Relaxed structures: P4/nmm CaHI(001) on P63/mmc MoSe2(0001)

3 cells of CaHI(001) on 5 of MoSe2(0001), with [110] along [1-100]; the film is strained by +1.1% and −2.8% in the plane and +1.3% along its normal. The learned potential PET-MAD placed the film on the substrate, for up to three pairs of terminations. DFT then relaxed up to 6 Å on each side of the interface, with the rest of the substrate held and the rest of the film rigid, and the same atoms of each slab alone.

The interface (18 Ca, 18 H, 18 I, 20 Mo and 40 Se atoms), relaxed in r2SCAN+rVV10:
114
Lattice="0 5.733 0 -8.2749 -2.8665 0 0 0 64" pbc="T T F"
Se -6.615 -1.911 7.013
Se -8.27 0.955 7.013
Se -4.96 0.955 7.013
Se -1.65 0.955 7.013
Se -3.305 3.822 7.013
Mo -8.272 -0.956 8.668
Mo -4.962 -0.956 8.668
Mo -6.617 1.91 8.668
Mo -3.307 1.91 8.668
Mo -1.652 4.777 8.668
Se -6.617 -1.912 10.316
Se -8.273 0.954 10.316
Se -4.963 0.954 10.316
Se -1.653 0.954 10.316
Se -3.308 3.821 10.316
Se -4.965 -0.956 13.601
Se -6.62 1.911 13.601
Se -3.31 1.911 13.601
Se 0 1.911 13.601
Se -1.655 4.777 13.601
Mo -6.62 -1.911 15.261
Mo -4.965 0.956 15.261
Mo -1.655 0.956 15.261
Mo -3.31 3.822 15.261
Mo 0 3.822 15.261
Se -4.965 -0.956 16.92
Se -6.62 1.911 16.92
Se -3.31 1.911 16.92
Se 0 1.911 16.92
Se -1.655 4.777 16.92
Se -6.62 -1.911 20.164
Se -4.965 0.956 20.164
Se -1.655 0.956 20.164
Se -3.31 3.822 20.164
Se 0 3.822 20.164
Mo -4.965 -0.956 21.823
Mo -6.62 1.911 21.823
Mo -3.31 1.911 21.823
Mo 0 1.911 21.823
Mo -1.655 4.777 21.823
Se -6.62 -1.911 23.483
Se -4.965 0.956 23.483
Se -1.655 0.956 23.483
Se -3.31 3.822 23.483
Se 0 3.822 23.483
Se -4.975 -0.957 26.736
Se -6.627 1.91 26.735
Se -3.321 1.912 26.733
Se -0.007 1.913 26.733
Se -1.664 4.78 26.733
Mo -6.631 -1.913 28.393
Mo -4.973 0.953 28.393
Mo -1.664 0.961 28.388
Mo -3.319 3.823 28.391
Mo -0.009 3.825 28.39
Se -4.976 -0.963 30.048
Se -6.627 1.905 30.049
Se -3.318 1.912 30.048
Se -0.011 1.915 30.047
Se -1.664 4.788 30.043
I -7.308 -2.399 33.623
I -4.551 0.473 33.623
I -1.792 3.319 33.621
Ca -7.309 0.463 35.216
Ca -1.792 0.463 35.216
Ca -4.55 3.33 35.216
H -5.93 -0.97 36.435
H -3.171 -0.971 36.434
H -5.93 1.897 36.436
H -3.171 1.896 36.437
H -0.413 1.895 36.437
H -0.414 4.762 36.434
Ca -7.309 -2.404 37.655
Ca -4.551 0.463 37.655
Ca -1.792 3.328 37.655
I -7.309 0.462 39.244
I -1.792 0.462 39.244
I -4.551 3.329 39.244
I -7.309 -2.403 42.458
I -4.551 0.464 42.458
I -1.792 3.33 42.458
Ca -7.309 0.464 44.058
Ca -1.792 0.464 44.058
Ca -4.55 3.33 44.058
H -5.931 -0.97 45.289
H -3.169 -0.971 45.288
H -5.927 1.895 45.288
H -3.172 1.897 45.289
H -0.41 1.895 45.288
H -0.414 4.763 45.289
Ca -7.308 -2.403 46.518
Ca -4.55 0.463 46.518
Ca -1.792 3.33 46.518
I -7.309 0.462 48.119
I -1.792 0.462 48.119
I -4.551 3.329 48.119
I -7.309 -2.403 51.333
I -4.551 0.464 51.333
I -1.792 3.33 51.333
Ca -7.309 0.464 52.933
Ca -1.792 0.464 52.933
Ca -4.55 3.33 52.933
H -5.94 -0.979 54.153
H -3.17 -0.97 54.153
H -5.928 1.896 54.153
H -3.182 1.887 54.153
H -0.411 1.896 54.153
H -0.423 4.753 54.153
Ca -7.317 -2.414 55.384
Ca -4.559 0.452 55.384
Ca -1.8 3.319 55.384
I -7.317 0.453 57
I -1.8 0.453 57
I -4.559 3.319 57

The strained slab of P4/nmm CaHI(001) alone (18 Ca, 18 H and 18 I atoms), relaxed in r2SCAN+rVV10:
54
Lattice="0 5.733 0 -8.2749 -2.8665 0 0 0 38.4" pbc="T T F"
I -7.311 -2.406 7.505
I -4.554 0.46 7.504
I -1.793 3.329 7.506
Ca -7.311 0.463 9.114
Ca -1.796 0.466 9.117
Ca -4.552 3.33 9.116
H -5.929 -0.973 10.338
H -3.174 -0.973 10.338
H -5.933 1.894 10.339
H -3.174 1.892 10.339
H -0.415 1.895 10.338
H -0.415 4.762 10.339
Ca -7.309 -2.407 11.563
Ca -4.551 0.46 11.565
Ca -1.792 3.327 11.563
I -7.308 0.458 13.14
I -1.792 0.458 13.14
I -4.55 3.324 13.14
I -7.308 -2.407 16.354
I -4.55 0.459 16.354
I -1.792 3.326 16.354
Ca -7.308 0.459 17.954
Ca -1.791 0.459 17.954
Ca -4.55 3.326 17.954
H -5.93 -0.974 19.185
H -3.168 -0.976 19.184
H -5.926 1.891 19.184
H -3.172 1.892 19.185
H -0.41 1.891 19.184
H -0.413 4.759 19.185
Ca -7.308 -2.408 20.414
Ca -4.549 0.459 20.414
Ca -1.791 3.325 20.414
I -7.308 0.458 22.015
I -1.792 0.458 22.015
I -4.55 3.324 22.015
I -7.308 -2.407 25.229
I -4.55 0.459 25.229
I -1.792 3.326 25.229
Ca -7.308 0.459 26.829
Ca -1.791 0.459 26.829
Ca -4.55 3.326 26.829
H -5.939 -0.984 28.049
H -3.169 -0.975 28.049
H -5.927 1.892 28.049
H -3.181 1.883 28.049
H -0.411 1.892 28.049
H -0.423 4.749 28.049
Ca -7.316 -2.418 29.28
Ca -4.558 0.448 29.28
Ca -1.8 3.314 29.28
I -7.316 0.448 30.896
I -1.8 0.448 30.896
I -4.558 3.315 30.896
